Relaxed surfaces of Sr2CoWO6 (P21/c)

Miller indices refer to the conventional cell with roughly a = 5.6 Å, b = 5.6 Å, c = 9.7 Å, beta = 125.4°. A slab's termination, or an adsorbate's site, needn't be the most stable one. Unless it was free, the lattice is the bulk crystal's, which may come from another functional.

A (011) slab (8 Co, 48 O, 16 Sr and 8 W atoms), relaxed in r2SCAN+U with the first 36 atoms held:
80
Lattice="11.2138 0 0 -5.5934 9.7364 0 0 0 24.5606" pbc="T T F"
O 9.722 2.406 9.581
O 1.318 7.274 9.581
O 1.212 2.199 9.773
O 6.775 2.224 9.844
O 4.107 2.724 9.791
Sr -2.756 4.82 9.767
O 5.886 4.785 9.825
O -1.628 7.092 9.844
O 4.022 7.067 9.773
O -4.297 7.592 9.791
O -2.518 9.653 9.825
Sr 0.054 9.689 9.767
Sr 11.143 0.017 9.948
Sr 2.739 4.885 9.948
O 0.02 4.621 10.051
O 2.83 9.489 10.051
Co 2.798 1.621 11.003
Co 8.405 1.621 11.003
Co 0.001 6.49 11.003
Co 5.608 6.49 11.003
O 8.386 3.49 11.955
O -0.017 8.358 11.955
Sr 5.667 3.226 12.058
Sr -2.737 8.094 12.058
O 1.489 0.519 12.216
O 4.384 1.044 12.234
O 10.035 1.019 12.163
Sr -0.051 3.291 12.24
O 2.52 3.326 12.181
O 4.299 5.387 12.216
O 1.631 5.887 12.163
O 7.195 5.912 12.234
Sr 2.759 8.159 12.24
O 5.331 8.194 12.181
O 7.088 0.837 12.425
O -1.315 5.705 12.425
Co 0.036 0.102 6.941
Co 2.846 4.971 6.941
O -0.292 1.869 7.287
O 2.518 6.737 7.287
O 4.456 4.336 7.538
O -3.948 9.205 7.54
O 5.341 1.739 7.621
Sr 8.324 1.726 7.576
O -3.063 6.608 7.621
Sr -0.079 6.594 7.576
O 7.141 3.799 7.721
O -1.091 4.391 7.715
O -1.263 8.667 7.721
O 1.719 9.259 7.716
O 1.568 3.858 7.755
O 4.378 8.726 7.754
Sr 2.917 1.583 7.876
Sr 5.728 6.451 7.877
W 5.665 3.209 8.647
W -2.738 8.078 8.647
W -0.048 3.268 8.695
W 2.762 8.137 8.695
W 5.554 0.028 13.332
W 2.848 4.839 13.327
W 8.364 4.896 13.332
W -5.555 9.707 13.327
O 6.911 4.037 14.114
O -1.492 8.906 14.114
Sr 2.968 1.474 14.295
Sr 5.777 6.342 14.295
O 0.467 1.578 14.435
Sr 8.138 1.773 14.36
O -1.578 3.716 14.383
O 3.841 3.772 14.398
O 1.228 4.569 14.443
O 3.277 6.446 14.435
Sr -0.267 6.641 14.361
O -4.562 8.64 14.398
O 1.232 8.583 14.383
O 4.038 9.437 14.443
O 5.672 1.301 14.63
O -2.732 6.17 14.63
Co 0.07 3.264 15.119
Co 2.88 8.132 15.12
